Relaxed structures from a DFT study of an N vacancy near the interface of Si3N4 on Si(111)

They can include metastable forms and reference structures, such as a clean host or a free molecule. Learned potentials proposed many of the starting structures, and made any amorphous part.

A periodic cell (H50N165Si344, net moment 1 μB), relaxed in HSE06:
559
Lattice="11.5491 13.3358 0 -11.5491 13.3358 0 -0.9832 0.6514 26.3475" pbc="T T T"
Si -4.096 19.831 0.436
Si 1.627 3.409 0.499
Si -4.108 6.507 0.463
Si -0.39 6.707 0.466
Si 1.62 16.558 0.52
Si -0.361 19.999 0.48
Si 3.621 6.949 0.566
Si 1.789 10.225 0.631
Si -0.457 13.664 0.587
Si 3.651 20.278 0.589
Si -5.87 10.198 0.719
Si 5.733 10.186 0.713
Si 3.68 13.441 0.696
Si -8.073 13.525 0.744
Si 11.236 13.662 0.745
Si -6.262 16.946 0.674
Si 5.295 16.903 0.718
Si 1.78 23.521 0.656
Si -2.234 10.232 0.919
Si -2.164 16.703 0.884
Si -2.203 23.555 0.932
Si -2.188 3.405 1.003
Si -4.086 13.483 1.076
Si 1.691 18.945 1.125
Si 1.656 5.706 1.185
Si 7.544 13.518 1.153
Si -0.222 9.02 1.251
Si 1.576 12.488 1.298
Si -0.208 22.318 1.271
Si -4.072 8.849 1.391
Si 7.507 8.827 1.389
Si 3.693 9.131 1.44
Si -7.871 9.107 1.49
Si -9.97 12.4 1.495
Si -6.102 12.403 1.54
Si -8.046 15.723 1.548
Si -4.253 15.801 1.545
Si -6.093 19.106 1.51
Si 5.466 19.076 1.521
Si -2.204 5.682 1.595
Si 5.569 12.355 1.597
Si 3.543 15.631 1.558
Si 7.288 15.807 1.61
Si -2.198 18.969 1.556
Si -0.208 2.428 1.723
Si -0.24 15.688 1.69
Si -2.139 12.419 1.778
Si 9.47 12.41 1.808
Si 1.693 18.999 3.631
Si 1.68 5.703 3.666
Si -0.215 9.024 3.703
Si 1.642 12.418 3.732
Si -0.207 22.343 3.72
Si -4.1 8.979 3.792
Si 7.466 8.97 3.792
Si -7.911 9.062 3.838
Si 3.648 9.066 3.802
Si -2.186 5.724 3.933
Si -9.911 12.4 3.867
Si -6.067 12.413 3.881
Si 5.514 12.394 3.921
Si -7.979 15.729 3.897
Si 3.573 15.689 3.904
Si -4.137 15.756 3.896
Si 7.402 15.755 3.948
Si -2.182 19.029 3.901
Si -6.023 19.088 3.874
Si 5.523 19.074 3.884
Si -0.232 2.393 4.031
Si -0.244 15.7 3.999
Si -2.138 12.391 4.055
Si 9.443 12.387 4.088
Si 1.704 7.919 4.528
Si 1.706 21.217 4.526
Si 3.58 4.626 4.621
Si -2.139 7.962 4.618
Si -4.129 11.247 4.596
Si -0.197 11.237 4.626
Si 7.449 11.233 4.615
Si -7.973 11.281 4.624
Si 3.56 11.289 4.581
Si -0.214 17.949 4.625
Si 3.583 17.931 4.613
Si -2.133 21.267 4.606
Si -0.22 4.642 4.655
Si -6.019 7.948 4.677
Si 5.533 7.958 4.669
Si -9.864 14.601 4.74
Si -6.043 14.634 4.685
Si -2.214 14.634 4.737
Si 1.675 14.572 4.714
Si 5.507 14.615 4.717
Si -4.118 17.955 4.692
Si 7.433 17.964 4.715
Si -0.201 24.54 4.691
Si 9.348 14.641 4.75
Si 1.7 7.918 6.926
Si 3.585 11.283 6.934
Si 1.698 21.232 6.923
Si -0.251 4.621 7.021
Si -6.031 7.951 7.03
Si -2.166 7.95 6.982
Si 5.521 7.958 7.023
Si -7.955 11.28 6.963
Si -4.14 11.278 6.969
Si -0.224 11.282 6.981
Si 7.425 11.271 6.984
Si -6.028 14.632 7.042
Si -7.955 17.944 7.012
Si -0.248 17.936 6.997
Si 3.593 17.924 7.006
Si -4.1 17.951 7.04
Si -2.16 21.266 6.973
Si -0.227 24.603 7.028
Si -4.101 4.619 7.058
Si -9.864 14.616 7.086
Si -2.212 14.618 7.085
Si 1.678 14.6 7.066
Si 5.519 14.621 7.064
Si 9.346 14.622 7.098
Si -2.186 10.189 7.697
Si 1.689 10.153 7.709
Si -2.187 23.5 7.712
Si 1.697 23.471 7.714
Si 1.661 3.522 7.847
Si -4.105 6.845 7.794
Si -0.229 6.84 7.761
Si 3.61 6.816 7.801
Si -6.048 10.184 7.8
Si 5.496 10.192 7.788
Si -11.801 13.515 7.838
Si -7.93 13.48 7.793
Si -0.26 13.513 7.83
Si 3.61 13.472 7.794
Si 1.659 16.836 7.837
Si -0.228 20.15 7.752
Si 3.609 20.133 7.796
Si -4.105 20.176 7.783
Si -2.182 3.505 7.865
Si -4.141 13.49 7.86
Si 7.417 13.488 7.867
Si -2.183 16.833 7.853
Si 5.537 16.846 7.86
Si -6.012 16.855 7.853
Si -2.196 10.19 10.027
Si 1.684 10.186 10.036
Si -2.198 23.508 10.033
Si 1.689 23.51 10.037
Si -4.131 6.832 10.143
Si -0.233 6.832 10.11
Si -7.919 13.472 10.127
Si 3.626 13.468 10.131
Si -0.231 20.143 10.101
Si -4.128 20.166 10.135
Si -2.202 3.484 10.242
Si 1.644 3.532 10.225
Si 3.629 6.794 10.175
Si -6.056 10.187 10.163
Si 5.491 10.193 10.156
Si -11.801 13.554 10.209
Si -0.258 13.553 10.205
Si -2.204 16.812 10.234
Si 1.645 16.848 10.22
Si 5.568 16.845 10.247
Si -5.982 16.856 10.243
Si 3.624 20.111 10.168
Si -4.154 13.484 10.256
Si 7.403 13.485 10.259
Si -0.254 9.091 10.727
Si -0.251 22.404 10.706
Si 3.555 9.035 10.841
Si -4.1 9.071 10.835
Si -7.94 15.706 10.823
Si 3.611 15.697 10.843
Si -4.108 22.402 10.835
Si 3.558 22.353 10.83
Si -2.189 5.746 10.878
Si -9.853 12.395 10.87
Si -2.178 12.374 10.887
Si 1.689 12.4 10.876
Si 9.377 12.366 10.872
Si -2.191 19.069 10.872
Si 1.682 5.771 11.014
Si 1.683 19.08 11.012
Si -0.277 2.448 11.116
Si -6.081 12.364 11.111
Si 5.473 12.368 11.108
Si -0.28 15.778 11.121
Si -5.99 19.07 11.115
Si 5.551 19.057 11.108
Si -4.106 15.686 11.155
Si 7.45 15.688 11.163
Si -0.292 9.109 13.021
Si -0.29 22.407 12.991
Si -7.957 15.717 13.117
Si 3.603 15.698 13.145
Si 3.462 22.37 13.142
Si -2.195 5.82 13.2
Si -4.162 9.088 13.155
Si 3.465 9.067 13.159
Si 9.376 12.346 13.193
Si -2.184 12.353 13.213
Si -9.884 12.456 13.209
Si 1.657 12.464 13.213
Si -2.19 19.127 13.195
Si -4.162 22.421 13.157
Si 1.771 5.843 13.405
Si 1.764 19.121 13.406
Si -6.168 12.328 13.55
Si 5.397 12.333 13.547
Si -0.305 2.584 13.552
Si -4.093 15.644 13.632
Si 7.472 15.65 13.642
Si -0.305 15.896 13.569
Si -5.933 19.088 13.57
Si 5.594 19.068 13.555
Si -2.192 8.063 13.889
Si -0.213 11.283 13.916
Si -2.195 21.37 13.864
Si -0.206 24.583 13.868
Si -6.125 8.086 13.991
Si 5.423 8.114 14.018
Si -4.118 11.256 14.014
Si 7.446 11.256 14.008
Si -9.89 14.718 14.018
Si 1.67 14.706 14.045
Si 1.516 8.104 14.098
Si 3.644 17.819 14.115
Si -7.9 17.852 14.068
Si 1.513 21.381 14.062
Si -0.251 5.06 14.215
Si -8.176 11.11 14.167
Si 3.38 11.147 14.176
Si -0.261 18.349 14.226
Si -3.909 4.665 14.349
Si -2.035 14.406 14.306
Si 9.531 14.4 14.287
Si -6.249 14.572 14.32
Si 5.327 14.562 14.344
Si -3.888 17.969 14.357
H -3.934 11.053 15.482
H 7.631 11.066 15.479
N -1.882 8.244 15.608
N -6.188 8.675 15.617
N 5.364 8.739 15.637
N -1.882 21.519 15.584
N 0.129 24.534 15.607
N 0.133 11.281 15.657
N -9.61 14.828 15.726
N 3.533 17.22 15.723
N -8.009 17.262 15.672
N -0.547 5.904 15.826
N 1.023 8.487 15.819
N -8.576 10.423 15.799
N 2.986 10.504 15.824
N 9.836 13.57 15.843
N 1.971 14.783 15.752
H -4.421 15.408 15.812
H 7.128 15.488 15.802
N 1.014 21.735 15.782
N -1.733 13.633 15.889
N -0.545 19.157 15.854
N -3.457 4.82 16.046
H -2.205 9.131 15.98
N -6.793 14.612 16.041
N -3.379 18.026 16.049
H -2.169 22.419 15.954
N 4.799 14.581 16.077
H -5.437 8.334 16.21
H 6.128 8.42 16.227
Si -0.431 7.655 16.33
Si -8.226 15.63 16.286
Si 3.356 15.575 16.327
Si -0.438 20.91 16.304
Si 1.302 23.41 16.299
Si 1.316 10.169 16.352
H -10.03 14.161 16.376
H 1.512 14.151 16.41
Si -1.829 5.033 16.648
Si -7.28 9.539 16.619
Si 4.282 9.621 16.638
Si -0.598 25.713 16.634
H -0.289 3.211 16.666
Si -0.621 12.437 16.702
Si -1.788 18.284 16.723
N -4.368 15.502 16.825
N 7.184 15.588 16.813
H -0.226 16.45 16.825
N -1.263 3.412 16.852
N -4.56 12.988 17.247
Si -2.847 13.406 17.202
Si 8.775 13.366 17.201
N -1.135 16.74 17.154
N 7.052 13.022 17.282
Si -4.405 17.199 17.264
Si 7.117 17.28 17.274
Si 4.029 17.718 17.317
Si -7.499 17.761 17.264
Si -5.658 14.467 17.358
Si 5.968 14.499 17.378
H 3.222 7.682 17.531
H -3.356 7.89 17.548
N -5.878 17.884 17.486
N 5.636 17.933 17.539
H 3.198 20.929 17.524
H -3.389 21.205 17.514
H 2.063 5.553 17.586
H -8.096 12.376 17.552
H 3.479 12.447 17.576
N -6.373 10.538 17.672
N 5.196 10.618 17.696
N -1.936 11.935 17.67
N -10.914 13.031 17.702
N -1.883 25.235 17.655
N 3.63 8.571 17.81
N 0.597 13.115 17.789
H 1.982 18.67 17.756
N 3.637 21.806 17.789
N 3.272 16.186 17.919
N -8.329 16.279 17.859
N 2.983 5.607 18.005
Si -4.985 11.482 18.018
N -0.724 21.45 18.027
N 0.963 23.692 18
N -0.706 8.204 18.067
N 0.983 10.484 18.058
Si 6.607 11.525 18.055
N 2.921 18.823 18.104
N -1.959 5.837 18.167
H -11.291 13.837 18.193
N -2.017 19.133 18.203
Si -1.885 2.724 18.284
H 0.226 13.926 18.274
Si -2.265 7.46 18.414
N 9.427 14.376 18.428
Si -2.303 20.767 18.383
N -3.74 10.342 18.511
N 7.841 10.369 18.524
N -8.382 12.121 18.489
N 3.206 12.229 18.528
N -2.235 14.354 18.51
Si -1.878 16.011 18.489
N -3.356 3.619 18.647
Si -10.043 11.89 18.686
N -3.377 16.914 18.682
Si 1.541 12.028 18.772
H -1.452 5.397 18.925
N -6.532 14.758 18.962
N 5.177 14.785 19.026
H -1.489 18.744 18.975
Si 0.08 22.621 19.02
H 0.199 3.497 19.129
Si 0.079 9.408 19.06
Si -2.364 11.212 19.128
Si -2.292 24.53 19.126
Si -7.146 11.137 19.169
Si 4.431 11.216 19.191
Si -7.132 8.364 19.298
Si 4.403 8.452 19.32
N -0.575 2.921 19.423
N -5.441 8.09 19.373
N -5.723 12.057 19.446
H -4.409 14.324 19.444
Si -7.849 15.941 19.419
N -5.46 21.483 19.372
N 5.888 12.084 19.507
H 7.38 14.407 19.495
Si 3.807 15.871 19.469
Si 3.036 5.659 19.721
Si -4.233 9.239 19.667
H -0.008 16.786 19.715
Si -4.221 22.596 19.663
N -0.687 16.045 19.836
Si 3.099 18.88 19.811
Si -3.084 13.925 19.919
Si 8.726 13.997 19.942
H -9.871 14.913 19.898
N -3.087 7.786 20.003
N -1.234 10.199 20.01
N -3.109 21.112 19.974
N -1.211 23.431 19.981
Si -6.141 13.552 20.108
H 1.744 14.87 20.061
Si -3.734 4.176 20.184
N 3.674 7.194 20.164
Si 5.642 13.613 20.178
Si -3.855 17.527 20.163
N 3.702 20.447 20.163
N -4.928 5.403 20.315
N -7.454 9.8 20.255
N 4.098 9.887 20.29
N -3.075 12.28 20.309
N 8.642 12.311 20.313
N 4.085 17.461 20.319
N -7.57 17.558 20.254
N -5.005 18.781 20.273
N 1.168 22.266 20.338
N 1.182 9.112 20.379
N -10.129 11.9 20.415
N 1.49 6.197 20.516
Si -4.728 7.009 20.484
N 1.538 12.12 20.526
N -9.149 15.358 20.455
Si -4.761 20.374 20.461
N 2.526 15.259 20.578
N 1.595 19.358 20.709
Si 2.177 7.779 20.846
H -2.492 7.913 20.828
H -2.512 21.22 20.799
N -2.244 4.533 20.942
Si 2.209 20.988 20.875
Si -1.137 3.182 20.995
N -2.364 17.782 20.989
N 9.224 15.164 21.139
N -4.934 16.58 21.134
N -4.383 9.908 21.208
N 7.197 9.919 21.203
N -7.316 12.83 21.178
N -2.726 14.978 21.211
N 6.81 16.561 21.248
Si -6.134 17.794 21.198
N 4.431 13.053 21.323
Si -1.619 16.231 21.257
Si 5.541 17.728 21.254
Si 1.376 10.623 21.41
Si 1.344 23.751 21.355
N -5.243 14.004 21.51
N 6.708 13.96 21.53
Si -8.91 12.489 21.589
Si -3.861 11.503 21.71
Si 7.8 11.505 21.699
N 0.371 3.949 21.791
Si -1.345 10.139 21.786
Si 2.826 12.71 21.791
Si -1.314 23.338 21.756
Si 0.669 5.624 21.894
Si -4.258 15.278 21.948
Si -7.791 9.683 22.017
Si 7.685 15.301 21.974
Si 3.751 9.745 22.061
N -5.039 20.68 22.14
N -5.037 7.353 22.155
Si -9.55 15.352 22.163
Si 2.06 15.833 22.162
N 0.93 17.159 22.211
Si 0.934 18.838 22.196
N -8.86 10.935 22.332
N 2.705 8.359 22.392
N 2.752 11.06 22.403
N 2.73 21.647 22.378
Si -2.108 5.063 22.528
N -0.835 6.236 22.523
Si -4.974 8.974 22.549
N 0.135 10.507 22.525
Si -6.219 13.061 22.505
Si -2.054 18.348 22.523
Si -4.973 22.305 22.531
N 0.147 23.701 22.51
N -2.466 11.181 22.592
Si 5.646 13.134 22.551
N -2.393 24.39 22.574
N -9.231 13.708 22.684
N -0.672 19.352 22.68
N -1.89 21.91 22.726
N -1.934 8.728 22.757
N -6.35 18.297 22.883
N 5.217 18.315 22.892
N -5.082 11.899 22.955
N 6.63 11.864 22.998
H 2.621 5.552 23.09
N -6.49 9.568 23.059
N 5.081 9.597 23.062
N -1.548 16.659 23.12
N 0.869 14.946 23.211
N -10.996 15.296 23.188
N -8.29 16.045 23.221
N 3.474 15.991 23.154
N -3.478 5.536 23.325
N 1.7 5.947 23.262
N -3.409 18.882 23.298
H 2.875 19.03 23.286
N -1.579 3.664 23.419
Si -5.078 6.122 23.405
Si -5.062 19.424 23.375
Si 0.113 3.576 23.501
N 1.927 19.334 23.501
N -4.024 15.33 23.619
Si 0.138 16.479 23.589
Si -1.067 7.504 23.652
N 7.883 15.248 23.667
Si -0.984 20.748 23.682
Si 1.969 7.601 23.777
Si -2.656 9.944 23.79
Si 3.441 14.318 23.776
Si -2.623 23.143 23.755
N -6.745 13.832 23.945
N 5.118 13.928 23.935
Si 2.077 21.004 23.853
Si -8.367 14.406 23.974
Si -7.223 17.182 24.005
Si 4.467 17.157 24.019
N 0.415 8.246 24.128
N -4.278 9.553 24.067
Si -5.621 10.671 24.065
Si 6.002 10.656 24.072
N -4.25 22.817 24.056
Si 0.174 9.979 24.171
N 0.47 21.539 24.165
Si 0.184 23.264 24.182
Si -5.384 14.77 24.55
Si -2.631 15.938 24.511
Si -2.389 2.704 24.598
Si 6.439 14.881 24.56
N -1.389 10.204 24.903
H 2.051 11.169 24.945
Si -10.995 15.076 24.894
N 5.697 16.342 24.888
N -1.391 23.426 24.897
Si -3.177 5.724 25.008
H 3.884 8.068 24.965
H -9.558 11.216 24.958
Si 0.964 14.705 24.958
N -6.161 16.209 24.955
Si -3.168 19.089 24.991
N -1.856 6.898 25.133
N -4.793 19.8 25.119
N -1.834 20.229 25.146
H 3.949 21.639 25.069
N 0.64 3.518 25.166
N -4.803 6.458 25.161
N 2.966 7.689 25.169
N 1.148 10.834 25.249
H -6.633 12.232 25.229
H 5.024 12.268 25.235
N 0.617 16.488 25.234
H 6.392 17.019 25.197
N 3.045 21.214 25.233
H -1.438 11.133 25.303
N 2.6 14.213 25.276
N -1.846 14.74 25.343
H -5.456 16.846 25.322
H 3.105 18.615 25.333
H -8.089 19.01 25.298
N 1.102 24.182 25.265
H -1.473 24.357 25.285
N -1.193 1.502 25.369
N -6.523 11.229 25.376
N 5.14 11.267 25.388
N -9.448 14.32 25.358
N 3.844 17.929 25.398
N -7.684 18.085 25.376
N -2.964 17.418 25.468
N -2.991 4.06 25.603
H 7.717 13.326 25.613
H -3.674 13.764 25.582
H -3.42 11.254 25.834
H 8.17 11.255 25.842
N -4.671 13.882 25.762
N 7.125 14.105 25.869
